Relaxed surfaces of PbSiO4 (I41/amd)

Miller indices refer to the conventional cell with roughly a = 6.9 Å, c = 6.1 Å. A slab's termination, or an adsorbate's site, needn't be the most stable one. Unless it was free, the lattice is the bulk crystal's, which may come from another functional.

A (100) slab (32 O, 8 Pb and 8 Si atoms), relaxed in r2SCAN+rVV10:
48
Lattice="6.1581 0 0 0 6.6972 0 0 0 26.8945" pbc="T T F"
O 0.427 1.674 7.211
O 5.731 5.023 7.211
O 4.248 0.495 8.281
Si 5.41 1.674 8.342
O 4.248 2.854 8.281
O 1.91 3.843 8.281
Si 0.748 5.023 8.342
O 1.91 6.202 8.281
Pb 2.219 1.674 8.443
Pb 3.939 5.023 8.443
O 0.238 1.674 9.669
O 5.92 5.023 9.669
O 2.751 1.674 10.54
O 3.407 5.023 10.54
O 4.928 0.456 11.784
Pb 0.747 1.674 11.783
Si 3.841 1.674 11.763
O 4.928 2.893 11.784
O 1.23 3.804 11.784
Si 2.318 5.023 11.763
Pb 5.411 5.023 11.783
O 1.23 6.241 11.784
O 2.744 1.674 12.973
O 3.414 5.023 12.973
O 0.335 1.674 13.922
O 5.823 5.023 13.922
O 4.309 0.456 15.11
Pb 2.332 1.674 15.111
Si 5.397 1.674 15.132
O 4.309 2.893 15.11
O 1.849 3.804 15.11
Si 0.762 5.023 15.132
Pb 3.826 5.023 15.111
O 1.849 6.241 15.11
O 0.328 1.674 16.355
O 5.83 5.023 16.355
O 2.841 1.674 17.226
O 3.317 5.023 17.226
Pb 0.86 1.674 18.452
Pb 5.298 5.023 18.452
O 4.989 0.495 18.613
Si 3.827 1.674 18.553
O 4.989 2.854 18.613
O 1.169 3.843 18.613
Si 2.331 5.023 18.553
O 1.169 6.202 18.613
O 2.652 1.674 19.683
O 3.506 5.023 19.683

A (312) slab (48 O, 12 Pb and 12 Si atoms), relaxed in r2SCAN+rVV10:
72
Lattice="5.6486 0 0 1.065 14.0115 0 0 0 24.8895" pbc="T T F"
O 1.601 12.714 7.14
O 3.772 10.612 7.279
Pb 3.237 2.146 7.409
O 0.149 1.445 7.603
O 4.643 9.713 7.68
Si 6.569 13.851 8.024
O 0.549 3.893 8.443
O 5.069 6.355 8.388
O 3.644 3.988 8.546
O 4.995 13.792 8.498
Si 4.967 4.866 8.942
Pb 2.747 11.805 8.868
Si 0.546 2.356 8.975
Pb 3.906 8.048 8.962
O 2.159 6.837 9.088
O 2.087 2.036 9.362
O 1.749 13.762 9.467
O 2.398 9.68 9.616
O 5.051 1.964 10.059
O 5.405 8.99 10.248
O 6.479 11.508 10.173
Si 1.053 9.932 10.519
O 4.926 4.702 10.604
Si 2.208 6.495 10.67
Pb 5.623 13.546 10.741
O 3.795 12.161 10.794
Pb 3.384 3.107 10.851
O 2.175 4.868 10.97
O 3.541 7.338 11.112
O 3.118 0.908 11.637
O 0.889 6.785 11.575
O 1.203 9.58 12.122
O 0.405 0.268 12.181
O 1.614 2.733 12.247
Pb 5.119 8.132 12.413
Si 3.895 11.671 12.368
Si 1.754 1.134 12.522
Pb 0.53 4.672 12.476
O 4.035 10.071 12.643
O 5.243 12.536 12.708
O 4.446 3.224 12.768
O 4.759 6.019 13.314
O 2.531 11.897 13.252
O 2.108 5.467 13.777
O 3.473 7.936 13.92
Pb 2.264 9.698 14.039
O 1.853 0.644 14.095
Pb 1.091 13.27 14.149
Si 3.44 6.31 14.22
O 0.723 8.102 14.285
Si 4.596 2.873 14.371
O 5.892 3.814 14.642
O 4.818 1.296 14.716
O 6.246 10.84 14.831
O 3.251 3.125 15.273
O 4.964 13.054 15.422
O 3.562 10.768 15.528
O 3.49 5.967 15.802
Pb 1.743 4.756 15.928
Si 0.681 7.938 15.947
Si 5.102 10.448 15.914
Pb 2.901 0.999 16.021
O 2.005 8.816 16.343
O 5.1 8.912 16.446
O 1.718 13.023 16.392
O 0.58 6.449 16.501
Si 5.793 12.965 16.866
O 1.006 3.091 17.209
O 5.499 11.359 17.286
Pb 2.411 10.658 17.481
O 1.877 2.192 17.611
O 4.048 0.09 17.75

A (112) slab (40 O, 10 Pb and 10 Si atoms), relaxed in r2SCAN+rVV10:
60
Lattice="5.6486 0 0 0 9.4712 0 0 0 27.5136" pbc="T T F"
O 0.998 0.284 7.364
O 3.822 9.187 7.364
O 1.881 1.346 7.853
O 4.705 8.126 7.853
Si 3.304 0.795 8.535
Pb 0.321 3.528 8.491
Pb 3.146 5.944 8.491
Si 0.479 8.676 8.535
O 4.247 2.024 8.869
O 1.423 7.447 8.869
O 2.202 4.336 9.757
O 5.026 5.136 9.757
O 3.095 0.119 9.983
O 0.271 9.352 9.983
O 0.625 2.667 10.64
O 3.45 6.804 10.64
Si 1.944 3.527 11.12
Si 4.768 5.944 11.12
Pb 4.77 1.222 11.216
Pb 1.946 8.249 11.216
O 3.213 2.625 11.648
O 0.389 6.847 11.648
O 0.967 0.34 12.39
O 3.791 9.131 12.39
O 1.812 4.393 12.521
O 4.636 5.078 12.521
O 5.154 2.086 13.282
O 2.329 7.385 13.282
Si 0.799 1.199 13.757
Pb 3.623 3.58 13.757
Pb 0.799 5.891 13.757
Si 3.623 8.272 13.757
O 2.092 2.086 14.231
O 4.917 7.385 14.231
O 5.434 4.393 14.992
O 2.61 5.078 14.992
O 0.631 0.34 15.124
O 3.455 9.131 15.124
O 4.033 2.625 15.866
O 1.209 6.847 15.866
Pb 2.476 1.222 16.298
Pb 5.301 8.249 16.298
Si 5.302 3.527 16.394
Si 2.478 5.944 16.394
O 0.972 2.667 16.873
O 3.796 6.804 16.873
O 4.151 0.119 17.531
O 1.327 9.352 17.531
O 5.044 4.336 17.757
O 2.22 5.136 17.757
O 2.999 2.024 18.644
O 0.175 7.447 18.644
Si 3.943 0.795 18.979
Pb 1.276 3.528 19.022
Pb 4.101 5.944 19.022
Si 1.118 8.676 18.979
O 5.365 1.346 19.661
O 2.541 8.126 19.661
O 0.599 0.284 20.149
O 3.424 9.187 20.149

A (310) slab (40 O, 10 Pb and 10 Si atoms), relaxed in r2SCAN+rVV10:
60
Lattice="6.1581 0 0 -3.0791 10.5891 0 0 0 26.2543" pbc="T T F"
O 2.524 9.964 7.19
O 1.963 0.497 7.756
O 3.418 6.442 8.244
Si -2.368 10.11 8.27
Pb 0.701 10.055 8.358
O -1.342 8.846 8.615
O 1.115 7.981 8.852
Si 2.259 6.863 9.303
O 2.621 3.295 9.368
Pb -0.953 6.872 9.424
O 2.806 10.547 9.526
O 1.091 5.739 9.636
O -1.196 4.763 9.968
O 3.357 0.122 10.36
Si 3.811 3.67 10.426
Pb 0.84 3.735 10.525
O 3.247 7.262 10.57
O 4.966 2.52 10.719
O 1.212 1.7 11.26
O -0.383 7.553 11.424
Si 2.301 0.518 11.541
Pb 5.398 0.535 11.542
O 2.846 4.145 11.67
O -1.868 9.959 11.95
O 1.806 9.093 12.18
O 0.339 4.394 12.506
Si 0.73 7.929 12.575
Pb 3.779 7.931 12.574
O 3.433 0.921 12.653
O 1.82 6.77 12.957
O 4.338 5.936 13.297
O 5.804 1.197 13.601
Si -0.73 4.778 13.68
Pb 2.379 4.776 13.681
O -0.339 8.313 13.748
O 4.352 3.614 14.074
O 1.868 2.748 14.305
O 3.312 8.562 14.585
Si 0.779 1.6 14.713
Pb 3.839 1.583 14.712
O 0.383 5.154 14.83
O 1.867 0.418 14.994
O 1.193 10.187 15.536
O 2.911 5.445 15.684
Pb -0.84 8.972 15.73
Si 2.348 9.037 15.829
O -0.278 1.996 15.895
O 1.196 7.944 16.287
O -1.091 6.968 16.618
O 3.352 2.16 16.729
Pb 0.953 5.835 16.83
O -2.621 9.412 16.886
Si 3.899 5.844 16.952
O -1.115 4.726 17.402
O 1.342 3.861 17.639
Pb -0.701 2.651 17.896
Si 2.368 2.597 17.984
O 2.74 6.265 18.01
O 1.116 1.621 18.499
O 3.635 2.743 19.064

A (110) slab (24 O, 6 Pb and 6 Si atoms), relaxed in r2SCAN+rVV10:
36
Lattice="5.6486 0 0 -2.2918 5.1628 0 0 0 27.9764" pbc="T T F"
O 3.845 0.59 7.09
O 0.658 1.991 7.09
Si -0.573 1.291 7.983
Pb 1.105 3.872 8.077
O -0.861 2.672 8.852
O 3.072 5.072 8.852
O 2.065 2.682 9.596
O 0.146 5.062 9.596
Si 2.251 1.291 10.433
Pb -1.719 3.872 10.438
O 0.95 0.821 11.3
O 3.553 1.76 11.3
O -0.201 3.408 11.94
O 2.412 4.336 11.94
Pb -0.573 1.291 12.8
Si 1.105 3.872 12.806
O 3.263 0.093 13.662
O 1.24 2.488 13.662
O 0.438 0.093 14.314
O 4.064 2.488 14.314
Pb 2.251 1.291 15.176
Si -1.719 3.872 15.17
O 2.624 3.408 16.036
O -0.413 4.336 16.036
O 3.774 0.821 16.676
O 0.729 1.76 16.676
Si -0.573 1.291 17.544
Pb 1.105 3.872 17.538
O -0.759 2.682 18.38
O 2.97 5.062 18.38
O 1.963 2.672 19.124
O 0.248 5.072 19.124
Pb -1.719 3.872 19.9
Si 2.251 1.291 19.993
O 1.02 0.59 20.886
O 3.482 1.991 20.886

A (100) slab (48 O, 12 Pb and 12 Si atoms), relaxed in r2SCAN+rVV10 with the first 24 atoms held:
72
Lattice="6.1581 0 0 0 6.6972 0 0 0 33.5916" pbc="T T F"
O 0.323 1.674 13.907
O 5.835 5.023 13.907
O 4.296 0.46 15.122
Pb 2.309 1.674 15.122
Si 5.388 1.674 15.122
O 4.296 2.889 15.122
O 1.862 3.809 15.122
Si 0.77 5.023 15.122
Pb 3.849 5.023 15.122
O 1.862 6.237 15.122
O 0.323 1.674 16.336
O 5.835 5.023 16.336
O 2.756 1.674 17.256
O 3.402 5.023 17.256
O 4.941 0.46 18.47
Pb 0.77 1.674 18.47
Si 3.849 1.674 18.47
O 4.941 2.889 18.47
O 1.217 3.809 18.47
Si 2.309 5.023 18.47
Pb 5.388 5.023 18.47
O 1.217 6.237 18.47
O 2.756 1.674 19.684
O 3.402 5.023 19.684
O 0.427 1.674 7.209
O 5.731 5.023 7.209
O 4.248 0.495 8.28
Si 5.41 1.674 8.338
O 4.248 2.854 8.28
O 1.91 3.843 8.28
Si 0.748 5.023 8.338
O 1.91 6.202 8.28
Pb 2.22 1.674 8.443
Pb 3.938 5.023 8.443
O 0.238 1.674 9.665
O 5.92 5.023 9.665
O 2.749 1.674 10.542
O 3.409 5.023 10.542
O 4.926 0.455 11.781
Pb 0.747 1.674 11.777
Si 3.838 1.674 11.767
O 4.926 2.893 11.781
O 1.232 3.804 11.781
Si 2.32 5.023 11.767
Pb 5.411 5.023 11.777
O 1.232 6.242 11.781
O 2.744 1.674 12.979
O 3.414 5.023 12.979
O 0.335 1.674 20.612
O 5.823 5.023 20.612
O 4.311 0.455 21.81
Pb 2.332 1.674 21.815
Si 5.399 1.674 21.824
O 4.311 2.893 21.81
O 1.847 3.804 21.81
Si 0.759 5.023 21.824
Pb 3.826 5.023 21.815
O 1.847 6.242 21.81
O 0.33 1.674 23.05
O 5.828 5.023 23.05
O 2.841 1.674 23.927
O 3.317 5.023 23.927
Pb 0.859 1.674 25.149
Pb 5.299 5.023 25.149
O 4.989 0.495 25.312
Si 3.827 1.674 25.253
O 4.989 2.854 25.312
O 1.169 3.843 25.312
Si 2.331 5.023 25.253
O 1.169 6.202 25.312
O 2.652 1.674 26.382
O 3.507 5.023 26.382
